Relaxed structures from a DFT study of these cases:
- an N dangling bond (backed by three Si) with added H near the interface of Si3N4 on Si(111)
- an N dangling bond (backed by three Si) near the interface of Si3N4 on Si(111)

They can include metastable forms and reference structures, such as a clean host or a free molecule. Learned potentials proposed many of the starting structures, and made any amorphous part.

A periodic cell (H26N83Si172, charge -1), relaxed in r2SCAN:
281
Lattice="11.5491 0 0 0 13.3358 0 -0.9832 0.6514 26.3475" pbc="T T T"
Si 1.624 3.38 0.487
Si 7.446 6.5 0.454
Si 11.154 6.674 0.467
Si 3.63 6.927 0.558
Si 1.81 10.174 0.642
Si 11.227 0.3 0.716
Si 5.289 3.597 0.692
Si 3.501 0.177 0.764
Si 5.748 10.201 0.75
Si 9.34 10.23 0.923
Si 9.359 3.376 0.993
Si 7.501 0.189 1.131
Si 1.66 5.683 1.171
Si 11.336 8.996 1.243
Si 7.514 8.831 1.407
Si 3.715 9.101 1.448
Si 5.455 5.757 1.52
Si 1.581 12.387 1.481
Si 3.501 2.376 1.564
Si 7.27 2.478 1.602
Si 9.338 5.654 1.595
Si 5.481 12.406 1.554
Si 11.337 2.398 1.71
Si 9.437 12.415 1.792
Si 1.686 5.69 3.658
Si 11.342 9.012 3.708
Si 7.472 8.975 3.8
Si 3.651 9.052 3.807
Si 3.571 2.388 3.909
Si 7.399 2.42 3.939
Si 5.526 5.747 3.883
Si 9.366 5.712 3.93
Si 1.643 12.392 3.854
Si 5.499 12.416 3.89
Si 11.318 2.378 4.018
Si 9.438 12.39 4.073
Si 1.707 7.904 4.532
Si 3.579 4.619 4.63
Si 11.332 4.626 4.647
Si 9.42 7.947 4.626
Si 7.434 11.247 4.601
Si 3.585 11.27 4.606
Si 1.683 1.253 4.739
Si 5.498 1.291 4.714
Si 9.341 1.302 4.746
Si 7.43 4.625 4.713
Si 5.538 7.954 4.675
Si 11.344 11.207 4.68
Si 1.706 7.907 6.927
Si 3.602 11.273 6.949
Si -0.243 4.606 7.013
Si 3.599 4.6 7.018
Si 9.395 7.938 6.987
Si 5.527 7.953 7.027
Si -0.222 11.268 7.019
Si 7.424 11.276 6.973
Si 1.69 1.268 7.085
Si 5.523 1.29 7.061
Si 9.348 1.281 7.093
Si 7.453 4.616 7.055
Si 1.701 10.141 7.716
Si 9.363 10.173 7.712
Si 1.665 3.508 7.847
Si -0.222 6.823 7.76
Si 3.614 6.807 7.803
Si 7.448 6.84 7.793
Si 5.507 10.183 7.798
Si -0.253 13.51 7.84
Si 3.621 13.467 7.799
Si 5.541 3.513 7.866
Si 9.369 3.497 7.863
Si 7.415 13.487 7.867
Si 1.701 10.175 10.039
Si 9.36 10.176 10.034
Si -0.221 6.813 10.106
Si 7.426 6.826 10.141
Si 3.641 13.459 10.131
Si 1.654 3.515 10.224
Si 9.355 3.474 10.24
Si 3.636 6.782 10.173
Si 5.504 10.185 10.161
Si -0.247 13.547 10.211
Si 5.577 3.51 10.252
Si 7.408 13.482 10.261
Si -0.243 9.074 10.712
Si 3.618 2.355 10.831
Si 3.568 9.021 10.842
Si 7.453 9.062 10.838
Si 9.365 5.734 10.873
Si 1.701 12.391 10.876
Si 9.38 12.364 10.883
Si 1.691 5.751 11.012
Si -0.271 2.438 11.12
Si 5.558 5.724 11.117
Si 5.481 12.357 11.118
Si 7.454 2.346 11.17
Si -0.27 9.082 12.998
Si 3.61 2.349 13.125
Si 9.361 5.803 13.191
Si 3.483 9.045 13.155
Si 7.403 9.082 13.155
Si 9.387 12.346 13.205
Si 1.678 12.451 13.212
Si 1.779 5.804 13.4
Si 7.474 2.306 13.648
Si -0.293 2.57 13.556
Si 5.602 5.74 13.566
Si 5.408 12.315 13.558
Si 9.37 8.048 13.867
Si -0.195 11.254 13.885
Si 1.668 1.365 14.029
Si 5.441 8.101 14.017
Si 7.459 11.245 14.023
Si 3.648 4.479 14.082
Si 1.532 8.062 14.075
Si -0.249 5.034 14.207
Si 3.391 11.123 14.178
Si 9.54 1.065 14.299
Si 5.317 1.21 14.338
Si 7.643 4.658 14.347
H 7.654 11.035 15.49
N 9.682 8.222 15.582
N 5.401 8.734 15.63
N 0.15 11.223 15.621
N 1.952 1.452 15.738
N 3.53 3.877 15.681
H 7.071 2.161 15.789
N -0.54 5.867 15.821
N 1.037 8.43 15.793
N 3 10.461 15.815
N 9.853 13.583 15.854
N 8.102 4.81 16.04
H 9.359 9.105 15.967
N 4.775 1.229 16.061
H 6.166 8.409 16.219
Si 3.343 2.241 16.311
Si -0.424 7.614 16.311
Si 1.33 10.107 16.322
H 1.536 0.773 16.382
Si 9.728 5 16.649
Si 4.307 9.593 16.646
H -0.293 3.165 16.686
Si -0.58 12.396 16.66
N 7.139 2.259 16.801
N 10.279 3.377 16.856
N 7.046 13.01 17.237
Si 8.764 13.353 17.192
Si 7.099 3.947 17.265
Si 4.024 4.402 17.268
Si 5.941 1.147 17.378
N 5.629 4.643 17.488
H 3.242 7.626 17.5
H 8.19 7.836 17.527
H 3.506 12.39 17.561
H 1.984 5.411 17.667
N 5.21 10.59 17.697
N 9.676 11.903 17.661
N 0.653 13.057 17.724
N 3.659 8.508 17.786
N 3.263 2.881 17.883
N 2.926 5.534 18.022
N 10.839 8.148 18.031
N 0.989 10.399 18.015
Si 6.614 11.509 18.031
H 0.308 0.553 18.2
N 9.595 5.797 18.17
Si 9.635 2.71 18.292
N 9.361 1.04 18.427
Si 9.276 7.421 18.406
N 7.857 10.36 18.522
N 3.215 12.166 18.507
N 8.163 3.614 18.642
Si 1.554 11.934 18.713
H 10.092 5.36 18.938
N 5.133 1.431 19.002
Si 0.088 9.324 19.027
Si 9.253 11.207 19.139
H 0.179 3.438 19.188
Si 4.465 11.209 19.235
Si 4.438 8.393 19.298
Si 3.773 2.556 19.446
N -0.618 2.87 19.447
N 6.131 8.128 19.373
N 5.924 12.096 19.467
H 7.316 1.054 19.584
Si 3.078 5.574 19.735
Si 7.345 9.269 19.686
Si 8.686 0.663 19.947
H 1.769 1.472 19.959
N 8.48 7.774 19.992
N 10.348 10.129 19.998
N 3.712 7.121 20.132
Si 7.785 4.183 20.178
Si 5.558 13.59 20.198
N 4.061 4.163 20.263
N 6.604 5.428 20.286
N 1.185 8.975 20.332
N 4.125 9.819 20.262
N 8.627 12.328 20.317
N 1.468 11.96 20.441
N 2.464 1.99 20.492
N 1.527 6.092 20.53
Si 6.826 7.028 20.478
Si 2.207 7.672 20.823
H 9.083 7.869 20.817
N 9.283 4.519 20.933
Si 10.355 3.134 21.022
N 9.135 1.806 21.162
N 6.764 3.25 21.223
Si 5.502 4.422 21.218
N 7.228 9.947 21.221
N 4.33 12.84 21.164
Si 1.337 10.464 21.347
N 6.415 0.687 21.62
Si 2.756 12.475 21.631
Si 7.816 11.553 21.731
N 0.342 3.896 21.782
Si 10.218 10.039 21.782
Si 0.673 5.554 21.903
Si 7.536 1.926 21.962
Si 3.758 9.645 22.026
Si 2.094 1.964 22.207
N 6.538 7.375 22.15
N 2.688 10.893 22.323
N 2.738 8.232 22.369
Si 9.43 5.031 22.52
N -0.829 6.19 22.527
N 0.152 10.362 22.51
Si 6.609 9.004 22.569
N 9.19 11.135 22.594
Si 5.36 12.953 22.638
N 9.596 8.657 22.771
N 2.464 13.683 22.759
N 5.183 5.01 22.862
N 5.077 9.574 23.042
N 6.707 11.962 22.998
H 2.621 5.476 23.089
N 0.607 1.903 23.185
N 3.322 2.722 23.256
N 8.059 5.507 23.319
N 1.7 5.867 23.283
H 4.485 11.86 23.347
N 9.958 3.605 23.396
Si 6.462 6.127 23.381
Si 0.108 3.51 23.483
N 7.805 1.927 23.652
Si 10.488 7.454 23.659
Si 1.984 7.531 23.769
Si 8.896 9.912 23.794
N 4.985 0.656 24.022
Si 3.33 1.088 24.031
Si 4.396 3.873 24
Si 5.886 10.785 23.989
N 7.267 9.583 24.085
N 0.432 8.18 24.151
Si 0.2 9.918 24.174
Si 6.354 1.571 24.546
Si 9.115 2.658 24.568
Si 0.594 1.694 24.892
N 5.631 3.05 24.884
N 10.181 10.145 24.911
H 2.041 11.179 24.939
Si 8.358 5.694 24.999
H 3.919 7.981 24.955
N 9.69 6.855 25.139
N 0.639 3.477 25.16
H 6.319 3.735 25.19
N 6.739 6.448 25.155
N 2.976 7.664 25.165
N 10.354 1.456 25.341
H 3.292 5.539 25.331
N 1.147 10.819 25.252
H 10.147 11.087 25.284
H 4.881 12.238 25.283
N 2.169 0.988 25.38
N 3.854 4.699 25.392
N 5.178 11.279 25.465
N 8.553 4.032 25.593
H 7.616 13.329 25.564
H 8.157 11.272 25.842
N 7.098 0.815 25.854

A periodic cell (H26N83Si172, charge +1), relaxed in HSE06:
281
Lattice="11.5491 0 0 0 13.3358 0 -0.9832 0.6514 26.3475" pbc="T T T"
Si 1.621 3.391 0.497
Si 7.445 6.506 0.463
Si 11.157 6.686 0.478
Si 3.626 6.924 0.57
Si 11.234 0.313 0.73
Si 5.289 3.602 0.709
Si 1.795 10.181 0.667
Si 5.703 10.207 0.722
Si 3.501 0.189 0.773
Si 9.335 10.235 0.932
Si 9.362 3.385 0.991
Si 7.499 0.187 1.157
Si 1.655 5.688 1.19
Si 11.329 8.997 1.28
Si 7.488 8.851 1.395
Si 5.454 5.762 1.53
Si 3.697 9.1 1.458
Si 1.583 12.398 1.492
Si 3.494 2.385 1.571
Si 7.274 2.482 1.606
Si 9.338 5.662 1.593
Si 5.476 12.406 1.552
Si 11.338 2.411 1.718
Si 9.444 12.423 1.802
Si 1.677 5.695 3.671
Si 11.332 9.018 3.727
Si 7.455 8.984 3.796
Si 3.643 9.057 3.818
Si 3.56 2.393 3.916
Si 7.392 2.425 3.944
Si 9.359 5.715 3.933
Si 5.518 5.753 3.892
Si 1.635 12.401 3.865
Si 5.489 12.412 3.892
Si 11.31 2.385 4.027
Si 9.432 12.394 4.083
Si 1.699 7.908 4.539
Si 3.571 4.624 4.635
Si 9.404 7.952 4.623
Si 3.574 11.274 4.613
Si 7.426 11.251 4.599
Si 1.674 1.261 4.747
Si 5.489 1.292 4.708
Si 9.334 1.309 4.747
Si 7.422 4.63 4.715
Si 11.323 4.633 4.654
Si 5.529 7.958 4.679
Si 11.337 11.214 4.688
Si 1.695 7.911 6.932
Si -0.255 4.612 7.019
Si 3.587 4.603 7.021
Si 9.38 7.943 6.986
Si 5.516 7.958 7.031
Si -0.233 11.274 7.026
Si 3.59 11.278 6.956
Si 7.413 11.279 6.973
Si 1.677 1.275 7.091
Si 5.511 1.291 7.057
Si 9.337 1.286 7.095
Si 7.443 4.62 7.058
Si 1.688 10.145 7.717
Si 9.351 10.178 7.71
Si -0.235 6.829 7.759
Si 3.603 6.811 7.8
Si 7.437 6.845 7.792
Si 5.497 10.188 7.797
Si -0.266 13.516 7.841
Si 3.608 13.473 7.798
Si 1.652 3.514 7.85
Si 5.529 3.514 7.858
Si 9.358 3.501 7.864
Si 7.404 13.49 7.862
Si 1.682 10.179 10.039
Si 9.346 10.18 10.033
Si -0.236 6.818 10.107
Si 7.414 6.831 10.139
Si 3.622 13.465 10.131
Si 1.639 3.52 10.226
Si 5.562 3.51 10.242
Si 9.341 3.479 10.24
Si 3.622 6.783 10.168
Si 5.491 10.189 10.16
Si -0.264 13.553 10.212
Si 7.393 13.483 10.255
Si -0.26 9.076 10.715
Si 3.603 2.361 10.829
Si 3.551 9.024 10.825
Si 7.441 9.067 10.836
Si 9.352 5.739 10.87
Si 1.683 12.394 10.871
Si 9.364 12.367 10.881
Si 1.678 5.755 11.009
Si -0.287 2.442 11.12
Si 5.546 5.723 11.099
Si 5.464 12.363 11.106
Si 7.439 2.348 11.155
Si -0.291 9.082 13.004
Si 3.592 2.363 13.126
Si 3.464 9.044 13.136
Si 9.348 5.804 13.19
Si 7.393 9.083 13.155
Si 9.365 12.346 13.204
Si 1.652 12.457 13.207
Si 1.765 5.807 13.398
Si 5.593 5.732 13.54
Si 5.383 12.326 13.541
Si 7.458 2.308 13.63
Si -0.309 2.571 13.557
Si 9.355 8.042 13.882
Si -0.218 11.257 13.886
Si 1.656 1.369 14.027
Si 5.425 8.086 13.975
Si 7.429 11.251 14.014
Si 3.637 4.49 14.083
Si 1.516 8.065 14.07
Si -0.263 5.033 14.204
Si 3.369 11.123 14.151
Si 9.516 1.067 14.291
Si 5.307 1.225 14.323
Si 7.631 4.65 14.334
H 7.597 11.055 15.493
N 9.664 8.211 15.605
N 5.366 8.675 15.607
N 0.121 11.229 15.632
N 1.951 1.457 15.736
N 3.535 3.89 15.689
H 7.135 2.113 15.8
N -0.552 5.868 15.822
N 1.024 8.435 15.796
N 2.98 10.453 15.8
N 9.809 13.585 15.863
N 8.095 4.781 16.031
H 9.375 9.115 15.963
N 4.774 1.248 16.06
H 6.087 8.29 16.211
Si 3.334 2.256 16.299
Si -0.431 7.61 16.307
Si 1.305 10.112 16.309
H 1.509 0.808 16.387
Si 9.714 5.004 16.641
Si 4.282 9.562 16.581
H -0.289 3.186 16.681
Si -0.62 12.401 16.658
N 7.184 2.212 16.814
N 10.291 3.395 16.885
Si 8.739 13.388 17.208
Si 7.123 3.916 17.26
Si 4.039 4.392 17.275
N 7.013 13.008 17.295
Si 5.927 1.16 17.357
N 5.646 4.572 17.515
H 3.237 7.642 17.521
H 3.455 12.431 17.506
H 8.185 7.925 17.563
N 5.194 10.604 17.629
H 2.025 5.454 17.662
N 9.637 11.921 17.68
N 0.606 13.067 17.737
N 3.684 8.516 17.788
N 3.253 2.882 17.886
N 2.963 5.541 18.035
N 10.847 8.159 18.049
N 0.987 10.411 18.019
Si 6.622 11.469 17.966
H 0.252 0.554 18.215
N 9.553 5.82 18.155
Si 9.657 2.716 18.31
Si 9.284 7.447 18.393
N 9.375 1.041 18.455
N 3.189 12.189 18.454
N 8.182 3.606 18.648
N 7.834 10.375 18.551
Si 1.519 11.953 18.699
H 10.039 5.383 18.929
N 5.11 1.415 18.996
Si 0.091 9.343 19.036
Si 4.351 11.121 19.083
H 0.154 3.497 19.191
Si 9.241 11.23 19.159
Si 4.455 8.377 19.296
Si 3.746 2.573 19.447
N 6.147 8.128 19.393
H 7.308 1.049 19.532
N -0.592 2.873 19.464
N 5.857 12.031 19.491
Si 3.09 5.583 19.744
Si 7.386 9.238 19.693
H 1.645 1.723 19.929
Si 8.677 0.677 19.959
N 8.493 7.782 20.009
N 10.345 10.162 20.015
N 3.721 7.134 20.148
Si 7.801 4.18 20.177
N 4.137 9.835 20.235
Si 5.571 13.648 20.195
N 4.072 4.165 20.273
N 6.616 5.42 20.294
N 1.197 9.007 20.346
H 6.179 11.439 20.261
N 1.529 11.968 20.433
N 8.575 12.333 20.35
N 2.449 1.98 20.494
N 1.543 6.111 20.536
Si 6.841 7.014 20.487
Si 2.213 7.692 20.831
H 9.101 7.875 20.829
N 9.294 4.527 20.937
Si 10.379 3.154 21.036
N 9.161 1.817 21.164
N 6.776 3.245 21.232
Si 5.513 4.422 21.229
N 7.214 9.983 21.211
N 4.405 12.937 21.271
Si 1.379 10.487 21.366
N 6.568 0.675 21.568
Si 2.781 12.522 21.616
N 0.361 3.91 21.794
Si 10.248 10.075 21.799
Si 7.831 11.558 21.793
Si 0.691 5.569 21.911
Si 7.615 1.981 21.987
Si 3.779 9.663 22.031
Si 2.082 1.978 22.212
N 6.546 7.369 22.152
N 2.757 10.948 22.324
N 2.747 8.277 22.371
Si 9.444 5.04 22.527
N -0.813 6.193 22.538
Si 6.619 8.991 22.547
N 0.181 10.416 22.524
N 9.191 11.152 22.646
Si 5.512 13.148 22.589
N 9.63 8.68 22.758
N 2.451 13.692 22.757
N 5.204 4.998 22.873
N 5.106 9.598 23.039
N 6.586 11.92 23.023
H 2.645 5.498 23.089
N 0.613 1.918 23.194
N 3.346 2.704 23.25
N 8.078 5.522 23.325
N 1.726 5.893 23.274
N 9.958 3.591 23.373
Si 6.478 6.117 23.401
Si 0.11 3.521 23.494
N 7.818 1.904 23.676
Si 10.509 7.462 23.666
Si 2.002 7.545 23.776
Si 8.94 9.891 23.815
Si 3.308 1.09 24.03
Si 4.405 3.863 24.009
N 4.974 13.915 24.016
N 0.452 8.197 24.131
N 7.307 9.541 24.071
Si 5.976 10.673 24.079
Si 0.22 9.93 24.19
Si 6.368 1.536 24.576
Si 9.141 2.667 24.588
Si 0.598 1.714 24.904
N 5.613 2.994 24.877
N 10.202 10.123 24.928
Si 8.374 5.708 25.012
H 3.928 7.966 24.98
H 2.038 11.199 24.981
N 9.702 6.878 25.139
N 0.635 3.494 25.161
H 6.291 3.667 25.228
N 6.753 6.458 25.156
N 2.982 7.659 25.173
H 4.974 12.259 25.233
N 10.363 1.472 25.349
H 3.372 5.565 25.329
N 1.147 10.826 25.277
H 10.155 11.043 25.347
N 2.174 0.999 25.381
N 3.889 4.698 25.397
N 5.085 11.257 25.382
N 8.567 4.039 25.587
H 7.683 13.334 25.614
H 8.172 11.265 25.836
N 7.078 0.766 25.871

A periodic cell (H26N83Si172, charge +1), relaxed in HSE06:
281
Lattice="11.5491 0 0 0 13.3358 0 -0.9832 0.6514 26.3475" pbc="T T T"
Si 1.614 3.389 0.504
Si 7.43 6.5 0.462
Si 11.14 6.693 0.458
Si 3.599 6.921 0.577
Si 11.232 0.313 0.733
Si 5.28 3.601 0.717
Si 1.768 10.186 0.653
Si 5.666 10.199 0.746
Si 3.497 0.19 0.781
Si 9.308 10.235 0.931
Si 9.351 3.385 1.001
Si 7.495 0.188 1.157
Si 1.633 5.687 1.192
Si 11.306 9.001 1.271
Si 7.466 8.847 1.401
Si 5.438 5.764 1.531
Si 3.662 9.097 1.463
Si 1.577 12.398 1.496
Si 3.486 2.386 1.581
Si 7.263 2.481 1.613
Si 9.328 5.666 1.589
Si 5.47 12.407 1.56
Si 11.329 2.41 1.723
Si 9.438 12.421 1.804
Si 1.668 5.694 3.673
Si 11.323 9.018 3.722
Si 7.448 8.982 3.801
Si 3.63 9.057 3.823
Si 3.559 2.394 3.923
Si 7.39 2.425 3.95
Si 9.356 5.716 3.93
Si 5.513 5.753 3.893
Si 1.633 12.401 3.868
Si 5.487 12.415 3.899
Si 11.308 2.384 4.032
Si 9.43 12.393 4.085
Si 1.689 7.907 4.542
Si 3.566 4.626 4.636
Si 9.399 7.951 4.623
Si 3.572 11.276 4.617
Si 7.424 11.251 4.602
Si 5.487 1.293 4.715
Si 7.419 4.631 4.715
Si 11.318 4.631 4.658
Si 5.521 7.959 4.68
Si 11.335 11.213 4.688
Si 1.673 1.26 4.751
Si 9.332 1.308 4.751
Si 1.692 7.911 6.935
Si -0.253 4.61 7.023
Si 3.589 4.604 7.022
Si 9.382 7.941 6.987
Si 5.515 7.958 7.033
Si -0.231 11.272 7.027
Si 3.593 11.278 6.961
Si 7.415 11.279 6.976
Si 1.681 1.274 7.094
Si 5.515 1.291 7.062
Si 9.34 1.285 7.099
Si 7.446 4.621 7.058
Si 1.691 10.145 7.721
Si 9.354 10.175 7.712
Si -0.234 6.827 7.764
Si 3.603 6.811 7.803
Si 7.438 6.845 7.792
Si 5.5 10.188 7.801
Si -0.261 13.514 7.842
Si 3.612 13.473 7.802
Si 1.657 3.513 7.852
Si 5.532 3.515 7.86
Si 9.361 3.501 7.867
Si 7.408 13.489 7.866
Si 1.69 10.178 10.044
Si 9.353 10.176 10.034
Si -0.228 6.814 10.111
Si 7.42 6.83 10.141
Si 3.634 13.466 10.134
Si 1.651 3.519 10.229
Si 5.572 3.51 10.245
Si 9.35 3.478 10.244
Si 3.628 6.783 10.171
Si 5.499 10.188 10.163
Si -0.252 13.551 10.212
Si 7.403 13.482 10.258
Si -0.252 9.073 10.715
Si 3.616 2.361 10.838
Si 3.56 9.024 10.831
Si 7.448 9.065 10.84
Si 9.358 5.739 10.873
Si 1.696 12.395 10.874
Si 9.375 12.364 10.875
Si 1.687 5.752 11.016
Si -0.274 2.442 11.118
Si 5.553 5.721 11.101
Si 5.475 12.362 11.11
Si 7.448 2.347 11.16
Si -0.277 9.077 13.004
Si 3.615 2.36 13.137
Si 3.48 9.044 13.142
Si 9.357 5.807 13.193
Si 7.401 9.083 13.159
Si 9.387 12.343 13.195
Si 1.679 12.457 13.21
Si 1.782 5.803 13.407
Si 5.602 5.731 13.542
Si 5.404 12.321 13.544
Si 7.475 2.304 13.634
Si -0.287 2.574 13.552
Si 9.364 8.046 13.886
Si -0.191 11.254 13.874
Si 1.678 1.371 14.032
Si 5.436 8.082 13.987
Si 7.452 11.252 14.012
Si 3.654 4.484 14.1
Si 1.533 8.062 14.068
Si -0.252 5.037 14.203
Si 3.394 11.12 14.162
Si 9.542 1.067 14.272
Si 5.326 1.214 14.338
Si 7.639 4.651 14.334
H 7.629 11.059 15.485
N 9.674 8.222 15.611
N 5.373 8.658 15.622
N 0.159 11.225 15.615
N 1.974 1.46 15.74
N 3.562 3.883 15.708
H 7.108 2.141 15.796
N -0.547 5.883 15.82
N 1.042 8.435 15.793
N 3.01 10.449 15.809
N 9.851 13.584 15.834
N 8.093 4.801 16.033
H 9.389 9.13 15.964
N 4.797 1.229 16.076
H 6.105 8.281 16.217
Si 3.364 2.243 16.312
Si -0.415 7.618 16.302
Si 1.335 10.11 16.306
H 1.545 0.796 16.386
Si 9.713 5.025 16.633
Si 4.306 9.557 16.608
Si -0.577 12.403 16.633
H -0.279 3.218 16.656
N 7.18 2.237 16.808
N 10.298 3.417 16.853
Si 8.777 13.372 17.175
Si 7.124 3.931 17.264
Si 4.055 4.385 17.298
N 7.056 13.012 17.286
Si 5.961 1.152 17.376
N 5.657 4.602 17.547
H 3.23 7.638 17.53
H 3.517 12.416 17.546
H 8.205 7.941 17.585
N 9.676 11.911 17.636
H 2.027 5.437 17.685
N 5.237 10.558 17.66
N 0.65 13.06 17.716
N 3.676 8.509 17.804
N 3.292 2.86 17.902
N 1.004 10.409 18.013
Si 6.627 11.497 18.024
N 2.963 5.519 18.061
N 10.87 8.154 18.05
H 0.309 0.557 18.185
N 9.552 5.823 18.161
Si 9.675 2.728 18.273
N 9.425 1.052 18.4
Si 9.311 7.451 18.401
N 7.869 10.359 18.521
N 3.226 12.154 18.482
N 8.195 3.602 18.644
Si 1.556 11.947 18.69
H 10.006 5.361 18.939
N 5.166 1.416 19.038
Si 0.109 9.347 19.028
Si 4.444 11.139 19.128
Si 9.268 11.227 19.109
H 0.162 3.54 19.157
Si 4.454 8.364 19.304
N -0.576 2.905 19.43
N 6.152 8.084 19.38
H 7.367 1.113 19.539
Si 3.784 2.543 19.464
N 5.89 12.023 19.488
Si 7.397 9.2 19.613
Si 3.095 5.569 19.767
Si 8.734 0.688 19.9
H 1.635 1.8 19.926
N 8.498 7.797 20.03
N 10.35 10.162 19.987
Si 7.795 4.121 20.185
N 3.72 7.127 20.169
Si 5.621 13.549 20.164
N 4.081 4.149 20.29
N 6.639 5.378 20.347
N 4.182 9.815 20.276
N 8.628 12.349 20.26
N 1.202 9.02 20.351
N 1.53 11.986 20.427
N 2.455 1.968 20.502
N 1.537 6.111 20.546
Si 6.847 6.985 20.494
Si 2.203 7.691 20.834
N 9.277 4.492 20.948
H 9.098 7.902 20.857
H 6.055 10.274 20.897
Si 10.4 3.157 21.006
N 9.214 1.798 21.149
N 6.754 3.145 21.22
Si 5.518 4.373 21.248
N 7.019 10.006 21.166
N 4.404 13.012 21.279
Si 1.359 10.513 21.359
Si 2.785 12.538 21.605
N 6.736 13.796 21.571
Si 7.704 11.775 21.708
N 0.336 3.926 21.791
Si 10.205 10.141 21.757
Si 0.649 5.588 21.903
Si 7.664 1.911 21.972
Si 3.741 9.635 22.052
Si 2.093 1.965 22.216
N 6.547 7.345 22.157
N 2.751 10.953 22.314
N 2.704 8.264 22.386
Si 9.436 5.03 22.529
N 10.685 6.232 22.493
N 0.132 10.489 22.499
N 9.043 11.165 22.526
Si 6.577 8.94 22.611
Si 5.492 13.139 22.603
N 9.584 8.735 22.724
N 2.453 13.683 22.776
N 5.208 4.97 22.879
N 6.482 11.859 23.043
N 5.056 9.526 23.084
N 0.623 1.932 23.193
H 2.549 5.466 23.177
N 3.346 2.705 23.258
N 8.066 5.499 23.328
N 1.638 5.898 23.303
N 9.97 3.619 23.413
Si 6.471 6.087 23.407
Si 0.117 3.534 23.499
Si 10.458 7.498 23.633
N 7.837 1.894 23.668
Si 1.937 7.555 23.787
Si 8.878 9.956 23.761
N 4.988 0.616 24.007
Si 3.311 1.096 24.041
Si 4.408 3.856 24.021
N 0.394 8.246 24.102
N 7.275 9.533 24.086
Si 5.911 10.639 24.104
Si 0.167 9.982 24.161
Si 6.384 1.55 24.577
Si 9.149 2.674 24.598
Si 0.605 1.721 24.906
N 5.627 3.003 24.89
N 10.142 10.213 24.862
Si 8.367 5.702 25.012
H 3.863 7.989 24.967
H 2.002 11.219 24.967
N 9.68 6.89 25.116
N 0.647 3.494 25.169
H 6.296 3.682 25.246
N 6.741 6.447 25.155
N 2.93 7.655 25.177
H 3.375 5.57 25.333
N 1.11 10.845 25.262
H 10.101 11.112 25.322
H 4.959 12.246 25.261
N 2.178 1.001 25.389
N 10.369 1.475 25.352
N 3.885 4.698 25.401
N 5.023 11.238 25.398
N 8.553 4.035 25.599
H 7.687 13.338 25.619
H 8.124 11.268 25.838
N 7.083 0.772 25.872
